Relaxed structures from a DFT study of an O vacancy near the interface of SiO2 on Si3N4

They can include metastable forms and reference structures, such as a clean host or a free molecule. Learned potentials proposed many of the starting structures, and made any amorphous part.

A periodic cell (H22N162O149Si194, charge +2), relaxed in HSE06:
527
Lattice="11.3 11.3 0 -11.3 11.3 0 0.0291 0.0511 25.4063" pbc="T T T"
O -5.007 10.148 0.141
O 6.292 10.156 0.14
Si -4.442 8.628 0.245
Si 6.863 8.639 0.237
N 1.781 6.48 0.326
Si -8.085 9.73 0.318
Si 3.204 9.76 0.322
O -0.809 10.591 0.324
O 10.51 10.596 0.323
O -2.293 5.906 0.357
N -0.592 7.881 0.414
O -2.294 17.215 0.362
N 1.782 17.768 0.354
N -0.587 19.179 0.444
Si -1.667 2.247 0.672
Si -1.666 13.561 0.707
O 4.999 5.935 0.78
N -7.111 8.368 0.819
N 4.19 8.388 0.799
O 4.992 17.219 0.801
O -0.198 2.924 0.865
N 1.675 9.275 0.894
N 1.677 20.567 0.886
Si 1.18 2.022 1.019
O -0.215 14.255 0.959
N -7.525 11.148 1.096
N 3.776 11.163 1.112
Si 1.153 13.329 1.081
Si -5.168 16.111 1.081
Si 6.128 16.099 1.087
N -2.986 3.101 1.29
Si 3.486 3.85 1.325
Si -5.792 10.917 1.29
Si 5.508 10.918 1.295
N -3.001 14.405 1.302
Si 3.481 15.135 1.345
Si -1.292 6.627 1.401
Si -1.294 17.924 1.418
N -5.034 12.346 1.626
N 6.276 12.34 1.634
O 2.555 13.848 1.701
O -8.739 13.86 1.665
N -6.207 14.827 1.724
N 5.092 14.816 1.737
N -4.675 7.968 1.831
N 6.623 7.969 1.82
N -2.037 12.179 1.835
N 9.275 12.18 1.822
Si -0.682 11.131 1.886
Si 10.634 11.139 1.88
N -0.095 5.515 1.993
Si 1.523 6.144 1.957
N -0.102 16.816 2.016
Si 1.52 17.436 1.979
Si -3.526 12.905 2.084
Si 7.786 12.904 2.077
N 0.694 0.896 2.193
N 0.674 12.184 2.228
N 2.72 4.982 2.335
N -4.181 5.286 2.426
Si -6.268 8.421 2.38
Si 5.029 8.423 2.37
N 2.714 16.27 2.352
N -4.189 16.594 2.43
Si 1.303 9.2 2.587
Si 1.306 20.497 2.583
Si -5.782 13.467 2.727
Si 5.528 13.46 2.735
Si -3.254 3.9 2.799
N -6.095 10.061 2.804
N 5.205 10.057 2.808
Si -3.268 15.203 2.811
Si -3.903 6.926 2.949
N -2.147 7.112 2.894
H -1.031 9.057 2.945
N -0.321 9.775 2.858
Si -7.542 11.025 2.891
Si 3.76 11.026 2.902
N -2.154 18.419 2.903
N -0.311 21.088 2.859
Si -3.908 18.234 2.951
H -1.027 20.377 2.954
N 1.476 7.546 3.078
N 1.471 18.848 3.087
Si -0.313 4.624 3.449
N -4.228 13.856 3.42
N 7.09 13.854 3.413
H 3.628 6.881 3.458
N -8.914 10.187 3.52
N 2.385 10.185 3.525
Si -0.325 15.92 3.467
H 3.617 18.198 3.472
N -6.992 12.572 3.64
N 4.316 12.57 3.65
N 0.884 3.429 3.728
N -1.799 3.849 3.735
N -6.9 7.492 3.692
N 4.404 7.484 3.681
N -1.815 15.151 3.749
Si 0.722 1.698 3.811
Si 2.386 4.245 3.844
Si 0.704 12.994 3.839
N 0.87 14.726 3.752
Si 2.373 15.54 3.86
H -1.558 1.869 4.087
H -1.575 13.177 4.111
N -0.82 1.279 4.439
Si -1.642 6.718 4.528
N -0.839 12.585 4.461
Si -1.651 18.019 4.536
N -0.135 5.997 4.639
N -4.476 7.371 4.578
N 6.821 7.386 4.58
N 2.416 5.663 4.741
Si 1.347 6.916 4.723
N 2.406 16.967 4.743
N -0.145 17.3 4.653
Si 1.338 18.22 4.731
N -9.339 12.445 4.904
N 1.958 12.441 4.911
N 3.435 3.525 4.991
N 3.422 14.825 5.009
N -2.853 5.551 5.112
Si -9.404 10.721 5.102
Si 1.889 10.716 5.107
Si -7.774 13.164 5.112
Si 3.521 13.163 5.113
N -2.87 16.858 5.115
Si -6.059 7.202 5.156
Si 5.238 7.203 5.154
H -3.889 13.763 5.212
H 7.427 13.763 5.192
Si -2.259 4.017 5.451
Si -2.278 15.324 5.465
N 0.322 10.411 5.683
N 0.329 21.713 5.682
N -2.036 7.776 5.843
Si -1.019 11.607 5.788
Si 10.289 11.61 5.774
Si -3.513 6.841 5.915
Si -3.521 18.151 5.921
N -2.04 19.079 5.851
Si 3.313 4.979 5.963
N 4.871 5.659 6.023
N -3.246 14.015 5.972
N 8.068 14.01 5.956
Si 3.301 16.29 5.968
N 4.862 16.965 6.022
N 1.86 7.681 6.223
N 1.858 19 6.22
N -8.229 10.149 6.253
N 3.06 10.134 6.253
N -2.379 10.677 6.284
N 8.927 10.682 6.275
H -0.435 4.988 6.355
H -5.744 10.68 6.425
H 5.544 10.665 6.434
H -0.466 16.309 6.376
N -1.109 4.291 6.648
N -6.235 8.272 6.553
N 5.056 8.268 6.555
N -7.137 12.843 6.71
N 4.17 12.829 6.695
N -1.139 15.61 6.667
Si -7.943 8.524 6.795
Si 3.35 8.515 6.805
Si -2.004 9.077 6.893
Si -2.01 20.382 6.895
Si -7.015 11.137 6.976
Si 4.269 11.126 6.976
N -0.568 0.852 7.322
N -0.574 12.145 7.33
N 2.301 5.149 7.393
N -4.295 6.546 7.39
Si 0.351 10.634 7.388
N 2.28 16.476 7.387
Si -5.505 16.567 7.434
Si 5.791 16.569 7.426
N -4.3 17.853 7.399
Si 0.352 21.936 7.383
Si 7.464 13.792 7.54
Si -3.83 13.786 7.563
N 6.059 14.84 7.649
Si 1.84 6.774 7.747
N -3.602 9.154 7.745
N 7.685 9.164 7.738
Si 7.972 10.895 7.733
N -5.237 14.836 7.677
Si 1.833 18.1 7.748
Si -4.967 8.126 7.839
Si 6.318 8.13 7.845
Si -3.315 10.888 7.757
N -4.503 12.165 7.936
N 6.796 12.172 7.918
N -0.536 9.27 7.956
N -0.543 20.587 7.965
Si -6.616 13.841 8.121
Si 4.67 13.848 8.089
Si -1.034 3.794 8.241
N -9.674 11.504 8.159
N 1.626 11.504 8.154
N 0.602 3.155 8.294
N 3.169 7.677 8.338
N 0.582 14.457 8.28
Si -1.05 15.096 8.253
N 3.166 19.005 8.334
Si 0.534 1.495 8.406
Si 0.529 12.792 8.418
N -2.37 2.721 8.496
N -2.374 14.014 8.522
Si 1.952 15.364 8.637
Si 1.977 4.056 8.662
N -7.075 10.844 8.709
N 4.209 10.84 8.704
N 4.903 16.838 8.845
N 4.911 5.529 8.858
N 3.262 14.389 8.89
N 0.604 6.933 8.959
N -8.013 14.388 8.951
N 0.593 18.263 8.961
N -2.415 11.158 9.195
N 8.881 11.161 9.177
Si 5.652 11.674 9.227
Si 0.252 8.59 9.299
Si -5.622 11.661 9.254
Si 0.24 19.911 9.313
Si 4.296 6.994 9.448
Si -8.689 10.957 9.424
Si 2.591 10.965 9.438
Si 4.302 18.313 9.431
N -5.665 8.128 9.455
N 5.614 8.13 9.465
N -1.055 4.832 9.604
Si -1.888 12.756 9.59
Si 9.393 12.764 9.562
N -1.079 16.165 9.597
H -6.001 16.275 9.61
H 5.274 16.28 9.604
N 5.089 13.159 9.713
N -6.196 13.141 9.754
N 1.698 9.539 9.875
N 1.691 20.865 9.893
N -0.222 1.276 9.985
H -1.954 4.957 10.044
N -0.209 12.567 9.982
H -1.936 16.157 10.127
N 1.721 4.803 10.209
Si 0.266 5.724 10.217
N 1.7 16.127 10.175
Si 0.247 17.044 10.207
N -4.812 10.633 10.309
N 6.457 10.644 10.286
Si 3.557 13.594 10.418
Si -7.72 13.576 10.468
Si 8.036 11.168 10.645
Si -3.227 11.167 10.688
N -8.886 12.272 10.681
N 2.41 12.286 10.678
Si -5.38 9.107 10.827
Si 5.863 9.133 10.825
N -0.385 8.661 10.892
N 8.394 12.885 10.946
N -0.39 20.007 10.914
H -2.477 7.002 11.021
N -2.851 12.863 10.996
N 3.85 17.789 11.024
H -2.49 18.353 11.035
N 3.87 6.455 11.056
Si 0.696 0.825 11.313
Si 2.932 4.987 11.409
Si 0.659 12.156 11.376
Si 2.917 16.321 11.356
Si 1.175 9.204 11.468
Si 1.176 20.522 11.483
N 3.649 14.771 11.724
Si -1.313 7.515 11.756
N -7.682 14.705 11.844
N -0.114 17.579 11.843
Si -1.322 18.848 11.773
N -0.117 6.232 11.858
O -4.198 8.716 11.911
O 7.049 8.751 11.906
N -6.773 9.136 11.893
N 4.473 9.165 11.904
N -2.544 10.742 12.238
N 8.689 10.772 12.217
Si -7.511 7.623 12.307
Si 3.767 7.631 12.308
N -10.366 10.7 12.311
N 0.945 10.666 12.283
N 2.045 7.998 12.406
N 2.07 19.367 12.44
Si -2.188 12.459 12.496
Si 8.986 12.479 12.452
N -0.585 1.591 12.601
N -0.494 12.897 12.608
O 2.221 5.372 12.841
O 2.239 16.753 12.791
O 5.609 16.01 12.924
Si 1.165 17.955 12.932
Si 1.162 6.609 12.952
Si -3.781 9.885 13.005
Si 7.427 9.937 12.986
N -5.13 11.022 13.041
N 6.089 11.072 13.026
O -5.781 15.983 13.025
N -1.691 8.149 13.299
Si -6.599 10.194 13.271
Si 4.605 10.252 13.289
Si 4.512 14.828 13.26
N -1.7 19.465 13.326
O -7.932 11.108 13.44
Si -6.79 14.75 13.389
H -1.121 8.962 13.504
O 3.265 11.135 13.502
H -1.13 20.273 13.544
O 5.399 13.537 13.615
N -6.629 7.019 13.741
N 4.654 7.046 13.746
Si -9.477 10.813 13.745
O -3.225 12.921 13.691
O 8.046 12.945 13.705
O -5.88 13.474 13.684
Si 1.706 10.757 13.798
O -3.86 18.052 13.806
Si -5.279 5.924 13.907
O -3.824 6.699 13.891
Si -5.295 17.261 13.898
Si -4.734 12.392 13.981
Si 6.492 12.441 13.971
Si -0.033 1.702 14.119
Si 0.128 13.205 14.147
O 1.174 14.425 14.212
O -10.012 12.225 14.433
O 0.851 6.884 14.534
Si -2.853 7.873 14.518
O 0.814 18.303 14.489
Si -2.919 19.222 14.495
N 7.565 9.435 14.632
O 0.945 11.888 14.629
O 3.594 15.037 14.625
N -3.689 9.377 14.669
O 1.537 9.436 14.686
N -6.417 9.512 14.849
O 1.475 20.928 14.772
N 4.841 9.559 14.868
O -7.636 14.855 14.926
Si -6.763 7.894 15.215
Si 4.52 7.938 15.215
O -1.028 13.493 15.219
O -0.716 2.461 15.302
O 6.197 16.415 15.313
O -5.012 16.477 15.303
Si 2.228 14.638 15.436
Si 1.527 19.425 15.43
Si 1.547 8.034 15.465
O -4.85 11.768 15.493
O 6.412 11.817 15.476
Si -4.997 10.128 15.613
Si 6.28 10.176 15.614
O 3.069 7.63 15.835
O 3.042 19.016 15.773
O -2.079 7.628 15.915
O -2.3 18.983 15.966
O -5.659 7.356 16.302
O 5.687 7.445 16.263
O 2.341 13.233 16.29
Si 2.997 3.224 16.376
O 1.56 15.766 16.45
O -8.761 12.969 16.491
Si -4.948 5.931 16.694
Si -4.956 17.319 16.669
O 1.807 4.266 16.788
Si -1.058 13.371 16.82
Si -0.896 2.045 16.902
O -0.735 5.617 16.864
O 0.83 8.227 16.889
O -0.821 17.101 16.862
O 0.809 19.521 16.865
O 0.097 0.798 17.139
O 8.865 13.038 17.112
Si -1.938 6.683 17.215
O -5.279 9.874 17.206
O 6.135 9.923 17.216
O -2.602 13.129 17.155
O -3.433 6.027 17.277
O 0.012 12.273 17.314
Si -2.047 18.06 17.267
Si 1.627 12.222 17.399
Si 0.26 16.031 17.425
O -3.529 17.349 17.426
O 1.894 10.597 17.491
Si -9.64 12.001 17.519
Si 0.366 4.663 17.575
O -9.286 10.435 17.624
O -0.606 14.698 17.57
O -6.018 16.513 17.559
O -0.365 3.245 17.792
O 5.498 16.435 17.765
O -7.218 14.36 17.942
Si 1.143 9.278 18.101
Si 1.2 20.41 18.164
O 4.669 14.108 18.384
Si -5.477 10.751 18.549
O -4.264 11.758 18.542
O 6.928 11.964 18.534
Si -3.462 13.11 18.496
Si 8.01 13.109 18.499
O -4.567 14.324 18.46
O -1.619 7.438 18.627
Si 5.862 10.781 18.57
O -6.808 11.717 18.604
O 7.274 14.54 18.589
Si -5.819 15.306 18.566
O -0.318 9.685 18.68
O 4.422 11.493 18.711
O -1.691 18.796 18.674
O 2.254 12.852 18.754
Si 5.799 15.206 18.751
O -0.21 20.932 18.759
O -9.201 12.716 18.919
O 0.627 16.464 18.925
O 0.613 5.303 19.003
Si -7.625 13.019 19.03
Si 3.824 12.941 19.127
O 2.002 8.466 19.236
O 2.059 19.552 19.23
Si -1.394 8.802 19.516
Si -1.353 20.115 19.576
O -2.857 9.452 19.733
O 9.082 12.781 19.654
O -2.456 13.021 19.739
O 8.555 9.587 19.772
O -5.389 9.883 19.913
O 6.047 9.89 19.913
O -5.793 16.006 19.99
O 3.777 6.684 20.24
O 5.753 15.893 20.199
O 3.829 17.801 20.259
O -7.276 13.699 20.43
Si 2.455 7.596 20.539
Si 0.739 16.233 20.526
Si 0.747 5.099 20.604
Si 2.5 18.688 20.553
O 1.874 3.935 20.688
O 3.927 13.372 20.677
O 1.845 15.071 20.713
Si -4.019 9.82 20.818
Si 7.368 9.876 20.853
O -0.756 8.763 21.021
O 1.313 17.677 21.032
Si 4.794 5.718 21.054
O 1.309 6.55 21.068
Si 4.842 16.856 21.123
O -0.726 20.017 21.075
Si -2.423 12.326 21.215
Si 8.999 12.298 21.206
O -0.624 4.603 21.339
O -0.658 15.784 21.274
O -3.704 11.318 21.413
Si 3.164 3.36 21.459
O -1.149 11.365 21.481
O 7.675 11.368 21.459
Si 3.125 14.493 21.519
O 10.25 11.346 21.573
O 2.866 8.597 21.741
O 2.875 19.731 21.74
O 5.856 6.555 21.892
O -2.286 2.424 21.973
O 4.03 4.618 21.974
O -5.512 6.484 22.012
O -4.128 8.708 21.987
O 7.265 8.749 22.008
O 3.998 15.777 21.987
Si -0.536 9.992 22.096
O -2.369 13.678 22.103
Si -0.467 21.245 22.14
O 1.115 21.541 22.346
O 1.034 10.32 22.352
Si -1.238 3.563 22.474
Si -1.27 14.826 22.48
O -8.615 13.751 22.674
O 2.631 13.712 22.814
Si -4.512 7.392 22.886
Si 6.823 7.426 22.865
O 0.019 2.695 22.983
Si -9.121 9.194 22.978
Si 2.134 9.313 22.986
O -0.029 13.964 23.019
O -3.213 6.496 23.278
O -3.211 17.799 23.273
O -1.23 9.516 23.472
O -1.176 20.78 23.504
Si 1.465 2.934 23.626
O -1.984 4.321 23.692
O 1.522 4.613 23.675
Si 1.398 14.219 23.696
O -1.974 15.645 23.686
O 1.255 8.216 23.798
O 1.454 15.896 23.754
O 1.257 19.45 23.806
O 3.679 6.567 23.996
O 3.663 17.836 24.021
O -8.094 9.83 24.069
O 3.167 9.924 24.081
Si -2.976 5.368 24.437
N -5.202 7.782 24.4
N 6.107 7.8 24.374
Si -2.968 16.677 24.437
Si 2.55 5.52 24.57
Si 2.529 16.792 24.596
H -1.759 13.135 24.74
H 9.501 13.111 24.71
O 1.592 1.905 24.865
O 1.5 13.178 24.93
O -4.383 4.769 25.021
O -4.377 16.078 25.016
Si -6.606 7.16 25.146
Si 4.705 7.183 25.13
Si -1.359 9.284 25.07
Si -1.343 20.578 25.096
O 3.356 4.254 25.183
O 3.345 15.531 25.203
O -2.872 8.887 25.345
O 8.435 8.902 25.348
Si 1.067 8.013 25.385
Si 1.068 19.291 25.399
